Relaxed structures: I4/mmm ZrH2(101) on F-43m AlAs(110)

14 cells of ZrH2(101) on 6 of AlAs(110), with [3-5-3] along [1-1-4]; the film is strained by +1.0% and −3.0% in the plane and +0.8% along its normal. The learned potential PET-MAD placed the film on the substrate, for up to three pairs of terminations. DFT then relaxed up to 6 Å on each side of the interface, with the rest of the substrate held and the rest of the film rigid, and the same atoms of each slab alone.

The interface (54 Al, 54 As, 112 H and 56 Zr atoms), relaxed in r2SCAN+rVV10:
276
Lattice="4.0073 11.3344 0 -12.0219 0 0 0 0 43.2" pbc="T T F"
As -10.022 4.08 7.581
As -6.015 4.08 7.581
As -2.008 4.08 7.581
As -6.015 9.747 7.581
As -2.008 9.747 7.581
As 2 9.747 7.581
Al -8.018 5.238 8.26
Al -4.011 5.238 8.26
Al -0.003 5.238 8.26
Al -8.018 10.906 8.26
Al -4.011 10.906 8.26
Al -0.003 10.906 8.26
Al -10.018 2.849 9.703
Al -6.01 2.849 9.703
Al -2.003 2.849 9.703
Al -6.01 8.516 9.703
Al -2.003 8.516 9.703
Al 2.004 8.516 9.703
As -8.015 1.425 9.816
As -4.008 1.425 9.816
As -0.001 1.425 9.816
As -8.015 7.093 9.816
As -4.008 7.093 9.816
As -0.001 7.093 9.816
As -10.017 4.222 11.779
As -6.01 4.222 11.779
As -2.003 4.222 11.779
Al -8.013 5.653 11.819
Al -4.006 5.653 11.819
Al 0.002 5.653 11.819
As -6.01 9.889 11.779
As -2.003 9.889 11.779
As 2.005 9.889 11.779
Al -8.013 11.32 11.819
Al -4.006 11.32 11.819
Al 0.001 11.32 11.819
As -8.015 1.417 13.802
As -4.007 1.417 13.802
As 0 1.417 13.802
Al -10.018 2.834 13.802
Al -6.011 2.834 13.802
Al -2.004 2.834 13.802
As -8.015 7.084 13.802
As -4.007 7.084 13.802
As 0 7.084 13.802
Al -6.011 8.501 13.802
Al -2.004 8.501 13.802
Al 2.004 8.501 13.802
Al -8.015 0 15.805
Al -4.007 0 15.805
Al 0 0 15.805
As -10.018 4.25 15.805
As -6.011 4.25 15.805
As -2.004 4.25 15.805
Al -8.015 5.667 15.805
Al -4.007 5.667 15.805
Al 0 5.667 15.805
As -6.011 9.918 15.805
As -2.004 9.918 15.805
As 2.004 9.918 15.805
As -8.015 1.417 17.809
As -4.007 1.417 17.809
As 0 1.417 17.809
Al -10.018 2.834 17.809
Al -6.011 2.834 17.809
Al -2.004 2.834 17.809
As -8.015 7.084 17.809
As -4.007 7.084 17.809
As 0 7.084 17.809
Al -6.011 8.501 17.809
Al -2.004 8.501 17.809
Al 2.004 8.501 17.809
As -9.984 4.332 19.727
Al -4.022 0.001 19.829
As -5.971 4.249 19.846
As -1.997 4.31 19.803
Al -7.948 5.674 19.79
Al 0.008 5.71 19.835
As 1.984 9.901 19.792
Al -8.013 11.282 19.767
Al -3.988 11.272 19.768
Al -4.001 5.726 19.863
As -5.996 9.881 19.853
As -1.994 9.86 19.882
As 0.057 1.495 21.628
Al -9.982 2.862 21.64
As -8.021 1.397 21.71
As -3.987 1.489 21.797
Al -1.963 2.843 21.752
As -7.928 7.088 21.78
Al 2.055 8.434 21.754
Al -6.047 2.824 21.853
As -0.009 7.077 21.899
Al -5.983 8.556 21.94
As -4.009 7.065 21.983
Al -1.968 8.527 21.996
As -10.029 4.179 23.628
As 2.302 9.95 23.566
Al -3.587 0.071 23.744
Al 0.079 0.258 23.701
Al -7.932 0.253 23.837
Al -0.003 5.49 23.777
Al -8.162 5.741 23.79
Al -4.146 5.471 23.912
As -2.114 3.902 23.979
As -1.782 10.065 23.974
As -6.322 3.808 24.116
As -5.901 9.923 24.082
H 0 6.776 25.492
H -3.553 1.892 25.596
H -9.405 1.992 25.566
H -5.937 6.869 25.608
H -2.957 8.34 25.619
H -0.576 0.275 25.657
H -8.85 8.404 25.705
H -6.543 0.448 25.77
H -0.205 3.573 25.768
H 0.277 9.994 25.791
H -9.089 5.201 25.888
H -3.102 5.3 25.915
Zr -1.491 2.019 26.173
Zr -4.314 3.681 26.19
Zr -3.756 10.137 26.214
Zr -10.628 0.406 26.267
Zr -7.448 2.085 26.268
Zr -10.305 3.62 26.342
Zr -6.879 8.519 26.332
Zr -0.975 8.451 26.268
Zr 2.204 10.04 26.333
Zr -4.641 0.337 26.402
Zr -1.174 5.223 26.377
Zr -7.132 5.308 26.391
Zr 1.989 6.861 26.379
Zr -4.033 6.881 26.452
H -6.24 3.64 26.842
H -5.713 10.132 26.858
H -8.604 0.553 27.028
H -5.455 2.064 26.996
H 0.462 2.065 27.029
H 0.992 8.512 27.047
H -4.897 8.576 27.026
H -7.851 10.199 27.045
H -2.647 0.482 27.06
H -8.366 3.744 27.073
H -2.37 3.659 27.061
H -5.174 5.349 27.105
H 0.788 5.336 27.084
H -2.072 6.937 27.112
H -8.075 6.978 27.11
H -1.854 10.138 27.093
H -1.534 2.111 28.331
H -10.69 0.508 28.382
H -4.665 0.51 28.447
H -7.513 2.15 28.385
H -4.377 3.755 28.36
H 1.907 6.992 28.418
H -6.937 8.636 28.406
H -0.967 8.601 28.382
H 2.201 10.235 28.447
H -3.82 10.255 28.366
H -10.396 3.751 28.452
H -7.237 5.383 28.476
H -1.219 5.373 28.455
H -4.086 6.996 28.502
Zr -8.725 0.621 29.127
Zr -2.713 0.582 29.144
Zr -5.556 2.197 29.139
Zr 0.419 2.188 29.132
Zr -2.418 3.803 29.126
Zr -8.438 3.811 29.171
Zr -5.264 5.438 29.187
Zr 0.723 5.436 29.162
Zr -8.158 7.08 29.169
Zr -2.128 7.055 29.18
Zr -4.983 8.686 29.172
Zr 0.994 8.682 29.152
Zr -7.87 10.3 29.164
Zr -1.865 10.292 29.154
H -6.484 3.909 29.848
H -5.911 10.413 29.84
H -6.778 0.691 29.858
H -0.775 0.678 29.856
H -9.661 2.301 29.868
H -3.626 2.3 29.855
H -0.485 3.909 29.868
H -9.349 5.545 29.871
H -3.32 5.522 29.878
H -6.199 7.165 29.872
H -0.187 7.155 29.865
H -3.054 8.778 29.866
H 2.937 8.784 29.874
H 0.078 10.396 29.873
H -8.848 0.811 31.225
H -2.837 0.811 31.225
H -5.699 2.43 31.225
H 0.311 2.43 31.225
H -8.562 4.049 31.225
H -2.551 4.049 31.225
H -5.413 5.669 31.225
H 0.598 5.669 31.225
H -8.276 7.288 31.225
H -2.265 7.288 31.225
H -5.127 8.907 31.225
H 0.884 8.907 31.225
H -7.989 10.526 31.225
H -1.978 10.526 31.225
Zr -6.897 0.895 31.926
Zr -0.886 0.895 31.926
Zr -9.76 2.514 31.926
Zr -3.749 2.514 31.926
Zr -6.611 4.133 31.926
Zr -0.6 4.133 31.926
Zr -9.473 5.752 31.926
Zr -3.462 5.752 31.926
Zr -6.325 7.372 31.926
Zr -0.314 7.372 31.926
Zr -3.176 8.991 31.926
Zr 2.835 8.991 31.926
Zr -6.039 10.61 31.926
Zr -0.028 10.61 31.926
H -10.964 0.986 32.701
H -4.953 0.986 32.701
H -7.815 2.605 32.701
H -1.804 2.605 32.701
H -4.666 4.224 32.701
H 1.344 4.224 32.701
H -7.529 5.843 32.701
H -1.518 5.843 32.701
H -4.38 7.463 32.701
H 1.631 7.463 32.701
H -7.243 9.082 32.701
H -1.232 9.082 32.701
H -4.094 10.701 32.701
H 1.917 10.701 32.701
H -7.021 1.1 34.062
H -1.01 1.1 34.062
H -9.883 2.719 34.062
H -3.872 2.719 34.062
H -6.734 4.338 34.062
H -0.723 4.338 34.062
H -9.597 5.957 34.062
H -3.586 5.957 34.062
H -6.448 7.577 34.062
H -0.437 7.577 34.062
H -3.299 9.196 34.062
H 2.711 9.196 34.062
H -6.162 10.815 34.062
H -0.151 10.815 34.062
Zr -11.088 1.198 34.735
Zr -5.077 1.198 34.735
Zr -7.94 2.817 34.735
Zr -1.929 2.817 34.735
Zr -4.791 4.437 34.735
Zr 1.22 4.437 34.735
Zr -7.653 6.056 34.735
Zr -1.643 6.056 34.735
Zr -4.505 7.675 34.735
Zr 1.506 7.675 34.735
Zr -7.367 9.294 34.735
Zr -1.356 9.294 34.735
Zr -4.219 10.913 34.735
Zr 1.792 10.913 34.735
H -9.113 1.245 35.617
H -3.102 1.245 35.617
H -5.964 2.864 35.617
H 0.046 2.864 35.617
H -8.827 4.484 35.617
H -2.816 4.484 35.617
H -5.678 6.103 35.617
H 0.333 6.103 35.617
H -8.541 7.722 35.617
H -2.53 7.722 35.617
H -5.392 9.341 35.617
H 0.619 9.341 35.617
H -2.243 10.96 35.617
H 3.768 10.96 35.617

The strained slab of I4/mmm ZrH2(101) alone (112 H and 56 Zr atoms), relaxed in r2SCAN+rVV10:
168
Lattice="4.0073 11.3344 0 -12.0219 0 0 0 0 24" pbc="T T F"
H -6.378 0.153 6.954
H -0.367 0.153 6.954
H -9.24 1.772 6.954
H -3.229 1.772 6.954
H -6.092 3.391 6.954
H -0.081 3.391 6.954
H -8.954 5.01 6.954
H -2.943 5.01 6.954
H -5.805 6.629 6.954
H 0.206 6.63 6.954
H -8.668 8.248 6.954
H -2.657 8.249 6.954
H -5.519 9.868 6.954
H 0.492 9.868 6.954
Zr -10.419 0.195 7.838
Zr -4.407 0.195 7.839
Zr -7.27 1.814 7.839
Zr -1.259 1.814 7.838
Zr -10.133 3.433 7.838
Zr -4.121 3.433 7.839
Zr -6.984 5.052 7.839
Zr -0.973 5.053 7.839
Zr -3.835 6.672 7.839
Zr 2.176 6.672 7.839
Zr -6.697 8.291 7.839
Zr -0.686 8.291 7.839
Zr -3.549 9.91 7.839
Zr 2.462 9.91 7.839
H -8.476 0.29 8.491
H -2.464 0.29 8.491
H -11.338 1.909 8.491
H -5.327 1.909 8.491
H -8.189 3.528 8.491
H -2.178 3.528 8.491
H -5.04 5.147 8.491
H 0.97 5.147 8.491
H -7.903 6.766 8.491
H -1.892 6.767 8.491
H -4.754 8.386 8.491
H 1.257 8.386 8.491
H -7.616 10.005 8.491
H -1.606 10.005 8.491
H -10.545 0.413 9.85
H -4.535 0.413 9.85
H -7.397 2.032 9.85
H -1.386 2.032 9.85
H -10.259 3.651 9.85
H -4.248 3.651 9.85
H -1.1 5.27 9.85
H -7.111 5.27 9.85
H -3.962 6.889 9.85
H 2.049 6.889 9.85
H -6.824 8.509 9.85
H -0.813 8.509 9.85
H -3.676 10.128 9.85
H 2.335 10.128 9.85
Zr -8.609 0.516 10.608
Zr -2.599 0.516 10.608
Zr -5.461 2.135 10.608
Zr 0.55 2.135 10.608
Zr -8.323 3.754 10.608
Zr -2.312 3.754 10.608
Zr -5.175 5.373 10.608
Zr 0.836 5.373 10.608
Zr -8.037 6.993 10.608
Zr -2.026 6.993 10.608
Zr -4.888 8.612 10.608
Zr 1.123 8.612 10.608
Zr -7.751 10.231 10.608
Zr -1.74 10.231 10.608
H -6.665 0.607 11.32
H -0.654 0.607 11.319
H -9.527 2.226 11.319
H -3.516 2.226 11.32
H -6.379 3.845 11.32
H -0.367 3.845 11.319
H -9.241 5.464 11.32
H -3.23 5.464 11.32
H -6.092 7.083 11.32
H -0.081 7.084 11.32
H -2.943 8.703 11.32
H 3.067 8.703 11.32
H -5.806 10.322 11.319
H 0.205 10.322 11.32
H -8.762 0.758 12.672
H -2.751 0.758 12.672
H -5.613 2.377 12.672
H 0.398 2.377 12.672
H -8.476 3.996 12.672
H -2.465 3.996 12.672
H -5.327 5.615 12.672
H 0.684 5.615 12.672
H -8.189 7.235 12.672
H -2.178 7.235 12.672
H -5.041 8.854 12.672
H 0.97 8.854 12.672
H -7.903 10.473 12.672
H -1.892 10.473 12.672
Zr -6.811 0.842 13.372
Zr -0.8 0.842 13.372
Zr -9.674 2.461 13.372
Zr -3.663 2.461 13.372
Zr -6.525 4.08 13.372
Zr -0.514 4.08 13.372
Zr -9.387 5.699 13.372
Zr -3.376 5.699 13.372
Zr -6.239 7.319 13.372
Zr -0.228 7.319 13.372
Zr -3.09 8.938 13.372
Zr 2.921 8.938 13.372
Zr -5.952 10.557 13.372
Zr 0.058 10.557 13.372
H -10.877 0.933 14.148
H -4.867 0.933 14.148
H -7.729 2.552 14.148
H -1.718 2.552 14.148
H -4.58 4.171 14.148
H 1.431 4.171 14.148
H -7.443 5.79 14.148
H -1.432 5.79 14.148
H -4.294 7.409 14.148
H 1.717 7.409 14.148
H -7.156 9.029 14.148
H -1.145 9.029 14.148
H -4.008 10.648 14.148
H 2.003 10.648 14.148
H -6.934 1.047 15.509
H -0.923 1.047 15.509
H -9.797 2.666 15.509
H -3.786 2.666 15.509
H -6.648 4.285 15.509
H -0.637 4.285 15.509
H -9.51 5.904 15.509
H -3.499 5.904 15.509
H -6.362 7.523 15.509
H -0.351 7.523 15.509
H -3.213 9.143 15.509
H 2.798 9.143 15.509
H -6.076 10.762 15.509
H -0.065 10.762 15.509
Zr -11.002 1.145 16.181
Zr -4.991 1.145 16.181
Zr -7.853 2.764 16.181
Zr -1.843 2.764 16.181
Zr -4.705 4.383 16.181
Zr 1.306 4.383 16.181
Zr -7.567 6.003 16.181
Zr -1.556 6.003 16.181
Zr -4.419 7.622 16.181
Zr 1.592 7.622 16.181
Zr -7.281 9.241 16.181
Zr -1.27 9.241 16.181
Zr -4.132 10.86 16.181
Zr 1.878 10.86 16.181
H -9.027 1.192 17.064
H -3.016 1.192 17.064
H -5.878 2.811 17.064
H 0.133 2.811 17.064
H -8.741 4.43 17.064
H -2.73 4.43 17.064
H -5.592 6.05 17.064
H 0.419 6.05 17.064
H -8.454 7.669 17.064
H -2.443 7.669 17.064
H -5.306 9.288 17.064
H 0.705 9.288 17.064
H -2.157 10.907 17.064
H 3.854 10.907 17.064
